Relaxed structures from a DFT study of these cases:
- the W-N pair (W on Cu's site and interstitial N) in Cu (Fm-3m); 108-site supercell
- W on Cu's site in Cu (Fm-3m); 108-site supercell
- interstitial N in Cu (Fm-3m); 108-site supercell

They can include metastable forms, forms that only their symmetry keeps from distorting, and reference structures, such as a clean host or a free molecule. Many lattices were held, and may come from another functional. Learned potentials proposed many of the starting structures, and made any amorphous part.

A supercell with W in place of Cu and interstitial N (107 Cu, 1 N and 1 W atoms), relaxed in r2SCAN:
109
Lattice="0 0 10.7158 10.7158 0 0 0 10.7158 0" pbc="T T T"
Cu 1.786 0 1.782
Cu 5.176 0 1.819
N 7.144 0 1.772
Cu 9.111 0 1.819
Cu 0.037 1.821 1.794
Cu 3.535 1.821 1.794
Cu 7.144 1.968 1.819
Cu 1.786 3.589 1.794
Cu 5.323 3.609 1.794
Cu 8.965 3.609 1.794
Cu 0.017 5.358 1.794
Cu 3.555 5.358 1.794
Cu 7.144 5.358 1.782
Cu 1.786 7.127 1.794
Cu 5.323 7.107 1.794
Cu 8.965 7.107 1.794
Cu 7.144 8.748 1.819
Cu 0.037 8.895 1.794
Cu 3.535 8.895 1.794
Cu 0.034 0 3.6
Cu 3.538 0 3.6
Cu 1.786 1.801 3.591
Cu 5.323 1.821 3.605
Cu 8.965 1.821 3.605
Cu 0.014 3.586 3.587
Cu 3.558 3.586 3.587
Cu 7.144 3.606 3.6
Cu 1.786 5.358 3.582
Cu 5.343 5.358 3.591
Cu 8.945 5.358 3.591
Cu 0.014 7.13 3.587
Cu 3.558 7.13 3.587
Cu 7.144 7.11 3.6
Cu 1.786 8.915 3.591
Cu 5.323 8.895 3.605
Cu 8.965 8.895 3.605
Cu 7.144 0 3.7
Cu 1.786 0 5.358
Cu 5.336 0 5.376
Cu 8.952 0 5.376
Cu 0.013 1.799 5.372
Cu 3.559 1.799 5.372
Cu 7.144 1.808 5.376
Cu 1.786 3.582 5.365
Cu 5.345 3.585 5.372
Cu 8.943 3.585 5.372
Cu 0.011 5.358 5.365
Cu 3.561 5.358 5.365
Cu 7.144 5.358 5.358
Cu 1.786 7.133 5.365
Cu 5.345 7.131 5.372
Cu 8.943 7.131 5.372
Cu 0.013 8.917 5.372
Cu 3.559 8.917 5.372
Cu 7.144 8.908 5.376
Cu 0.03 0 7.122
Cu 3.542 0 7.122
Cu 1.786 1.798 7.135
Cu 5.343 1.801 7.139
Cu 8.945 1.801 7.139
Cu 0.012 3.584 7.139
Cu 3.56 3.584 7.139
Cu 7.144 3.602 7.122
Cu 1.786 5.358 7.142
Cu 5.346 5.358 7.135
Cu 8.942 5.358 7.135
Cu 0.012 7.132 7.139
Cu 3.56 7.132 7.139
Cu 7.144 7.114 7.122
Cu 1.786 8.918 7.135
Cu 5.343 8.915 7.139
Cu 8.945 8.915 7.139
Cu 7.144 0 7.152
Cu 1.786 0 8.914
Cu 5.289 0 8.879
Cu 8.998 0 8.879
Cu 0.029 1.806 8.905
Cu 3.543 1.806 8.905
Cu 7.144 1.854 8.879
Cu 1.786 3.586 8.922
Cu 5.337 3.601 8.905
Cu 8.95 3.601 8.905
Cu 0.014 5.358 8.922
Cu 3.558 5.358 8.922
Cu 7.144 5.358 8.914
Cu 1.786 7.13 8.922
Cu 5.337 7.115 8.905
Cu 8.95 7.115 8.905
Cu 0.029 8.909 8.905
Cu 3.543 8.909 8.905
Cu 7.144 8.861 8.879
W 7.144 0 10.633
Cu 0.024 0 10.694
Cu 3.548 0 10.694
Cu 1.786 1.797 10.706
Cu 5.302 1.842 10.674
Cu 8.986 1.842 10.674
Cu 0.022 3.594 10.709
Cu 3.55 3.594 10.709
Cu 7.144 3.596 10.694
Cu 1.786 5.358 10.714
Cu 5.347 5.358 10.706
Cu 8.941 5.358 10.706
Cu 0.022 7.122 10.709
Cu 3.55 7.122 10.709
Cu 7.144 7.12 10.694
Cu 1.786 8.919 10.706
Cu 5.302 8.874 10.674
Cu 8.986 8.874 10.674

A supercell with W in place of Cu and interstitial N (107 Cu, 1 N and 1 W atoms), relaxed in r2SCAN:
109
Lattice="0 0 10.7158 10.7158 0 0 0 10.7158 0" pbc="T T T"
Cu 1.809 0.02 1.788
Cu 5.308 0.017 1.817
Cu 8.967 0.143 1.823
Cu 0.038 1.827 1.796
Cu 3.56 1.805 1.795
Cu 7.127 1.836 1.817
Cu 1.797 3.581 1.792
Cu 5.339 3.584 1.795
Cu 8.941 3.588 1.797
Cu 0.025 5.336 1.792
Cu 3.563 5.346 1.792
Cu 7.124 5.335 1.788
Cu 8.937 7.016 1.793
Cu 1.808 7.119 1.792
Cu 5.316 7.106 1.796
Cu 0.128 8.923 1.793
Cu 3.556 8.919 1.797
Cu 7 8.893 1.823
N 8.921 8.939 1.777
Cu 0.033 0.027 3.605
Cu 3.558 0.012 3.597
Cu 7.118 0.026 3.603
Cu 1.797 1.801 3.585
Cu 5.34 1.804 3.591
Cu 8.939 1.827 3.61
Cu 0.019 3.578 3.59
Cu 3.568 3.576 3.585
Cu 7.131 3.586 3.597
Cu 1.796 5.348 3.584
Cu 5.343 5.347 3.585
Cu 8.936 5.336 3.596
Cu 0.03 7.114 3.602
Cu 3.566 7.125 3.59
Cu 7.117 7.111 3.605
Cu 1.808 8.924 3.596
Cu 5.316 8.92 3.61
Cu 8.937 8.923 3.7
Cu 1.792 0.007 5.364
Cu 5.345 0.008 5.37
Cu 8.932 0.02 5.381
Cu 0.013 1.801 5.368
Cu 3.567 1.797 5.366
Cu 7.136 1.799 5.37
Cu 1.794 3.575 5.366
Cu 5.347 3.577 5.366
Cu 8.935 3.581 5.369
Cu 0.012 5.348 5.368
Cu 3.569 5.35 5.366
Cu 7.137 5.352 5.364
Cu 1.796 7.132 5.368
Cu 5.343 7.131 5.368
Cu 8.936 7.119 5.38
Cu 0.025 8.924 5.38
Cu 3.563 8.924 5.369
Cu 7.124 8.928 5.381
Cu 0.025 0.012 7.13
Cu 3.555 0.006 7.127
Cu 7.134 0.01 7.141
Cu 1.794 1.797 7.139
Cu 5.341 1.802 7.132
Cu 8.938 1.805 7.132
Cu 0.013 3.576 7.14
Cu 3.568 3.576 7.14
Cu 7.138 3.589 7.127
Cu 1.794 5.35 7.141
Cu 5.347 5.35 7.139
Cu 8.935 5.346 7.135
Cu 0.019 7.125 7.138
Cu 3.568 7.131 7.14
Cu 7.131 7.119 7.13
Cu 1.797 8.924 7.135
Cu 5.339 8.921 7.132
Cu 8.941 8.919 7.128
Cu 1.798 0.008 8.917
Cu 5.314 0.007 8.886
Cu 8.961 0.017 8.88
Cu 0.019 1.804 8.912
Cu 3.56 1.802 8.913
Cu 7.137 1.83 8.886
Cu 1.794 3.577 8.919
Cu 5.341 3.584 8.913
Cu 8.938 3.584 8.911
Cu 0.013 5.347 8.915
Cu 3.567 5.35 8.919
Cu 7.136 5.346 8.917
Cu 1.797 7.131 8.915
Cu 5.34 7.125 8.912
Cu 8.939 7.106 8.888
Cu 0.038 8.92 8.888
Cu 3.56 8.921 8.911
Cu 7.127 8.899 8.88
Cu 8.967 8.893 10.572
Cu 0.031 0.026 10.69
Cu 3.569 0.01 10.706
W 7.102 0.042 10.674
Cu 1.798 1.799 10.708
Cu 5.314 1.83 10.709
Cu 8.961 1.836 10.699
Cu 0.025 3.586 10.703
Cu 3.555 3.589 10.71
Cu 7.134 3.575 10.706
Cu 5.345 5.346 10.708
Cu 8.932 5.335 10.696
Cu 1.792 5.352 10.709
Cu 0.033 7.111 10.689
Cu 3.558 7.119 10.703
Cu 7.118 7.112 10.69
Cu 1.809 8.928 10.696
Cu 5.308 8.899 10.699

A supercell with W in place of Cu and interstitial N (107 Cu, 1 N and 1 W atoms), relaxed in r2SCAN:
109
Lattice="0 0 10.7158 10.7158 0 0 0 10.7158 0" pbc="T T T"
W 7.177 0 0.025
Cu 10.692 0 0.032
Cu 1.762 1.81 0.029
Cu 5.358 1.843 0.026
Cu 8.96 1.831 0.014
Cu 0.006 3.597 0.008
Cu 3.561 3.606 0.019
Cu 7.155 3.592 0.006
Cu 1.777 5.358 0.013
Cu 5.367 5.358 0.012
Cu 8.936 5.358 0.005
Cu 0.006 7.119 0.008
Cu 3.561 7.11 0.019
Cu 7.155 7.124 0.006
Cu 1.762 8.906 0.029
Cu 5.358 8.873 0.026
Cu 8.96 8.885 0.014
Cu 3.581 0 0.114
Cu 1.77 0 1.813
Cu 5.353 0 1.835
Cu 8.965 0 1.836
Cu 0.002 1.804 1.806
Cu 3.561 1.809 1.817
Cu 7.154 1.827 1.826
Cu 1.779 3.587 1.8
Cu 5.356 3.595 1.806
Cu 8.939 3.591 1.802
Cu 3.566 5.358 1.798
Cu 7.151 5.358 1.796
Cu 10.713 5.358 1.799
Cu 1.779 7.128 1.8
Cu 5.356 7.121 1.806
Cu 8.939 7.125 1.802
Cu 0.002 8.912 1.806
Cu 3.561 8.906 1.817
Cu 7.154 8.888 1.826
Cu 0.008 0 3.592
Cu 3.563 0 3.589
Cu 7.153 0 3.576
Cu 1.773 1.802 3.577
Cu 5.361 1.808 3.58
Cu 8.94 1.802 3.584
Cu 3.566 3.584 3.575
Cu 7.15 3.593 3.585
Cu 10.713 3.584 3.577
Cu 1.779 5.358 3.574
Cu 5.357 5.358 3.579
Cu 8.933 5.358 3.578
Cu 3.566 7.131 3.575
Cu 7.15 7.123 3.585
Cu 10.713 7.132 3.577
Cu 1.773 8.914 3.577
Cu 5.361 8.908 3.58
Cu 8.94 8.914 3.584
Cu 1.774 0 5.337
Cu 5.379 0 5.331
Cu 8.93 0 5.345
Cu 3.568 1.81 5.331
Cu 7.155 1.795 5.348
Cu 10.711 1.799 5.349
Cu 1.78 3.586 5.347
Cu 5.361 3.586 5.347
Cu 3.568 5.358 5.346
Cu 10.712 5.358 5.349
Cu 1.78 7.13 5.347
Cu 5.361 7.13 5.347
Cu 3.568 8.905 5.331
Cu 7.155 8.921 5.348
Cu 10.711 8.917 5.349
Cu 8.933 3.584 5.351
Cu 7.151 5.358 5.352
Cu 8.933 7.131 5.351
Cu 3.579 0 7.006
Cu 7.171 0 7.121
Cu 10.7 0 7.102
Cu 1.76 1.817 7.112
Cu 5.377 1.82 7.108
Cu 8.939 1.807 7.121
Cu 3.569 3.6 7.118
Cu 7.154 3.591 7.126
Cu 10.711 3.588 7.13
Cu 1.776 5.358 7.126
Cu 5.367 5.358 7.124
Cu 8.934 5.358 7.133
Cu 3.569 7.116 7.118
Cu 7.154 7.125 7.126
Cu 10.711 7.128 7.13
Cu 1.76 8.898 7.112
Cu 5.377 8.896 7.108
Cu 8.939 8.909 7.121
Cu 1.618 0 8.925
N 3.509 0 8.904
Cu 5.436 0 8.906
Cu 8.981 0 8.905
Cu 7.166 1.824 8.904
Cu 10.699 1.824 8.922
Cu 3.556 1.92 8.926
Cu 1.764 3.605 8.925
Cu 5.367 3.607 8.918
Cu 8.935 3.592 8.921
Cu 3.566 5.358 8.924
Cu 7.153 5.358 8.926
Cu 10.708 5.358 8.924
Cu 1.764 7.111 8.925
Cu 5.367 7.109 8.918
Cu 8.935 7.124 8.921
Cu 3.556 8.796 8.926
Cu 7.166 8.892 8.904
Cu 10.699 8.891 8.922
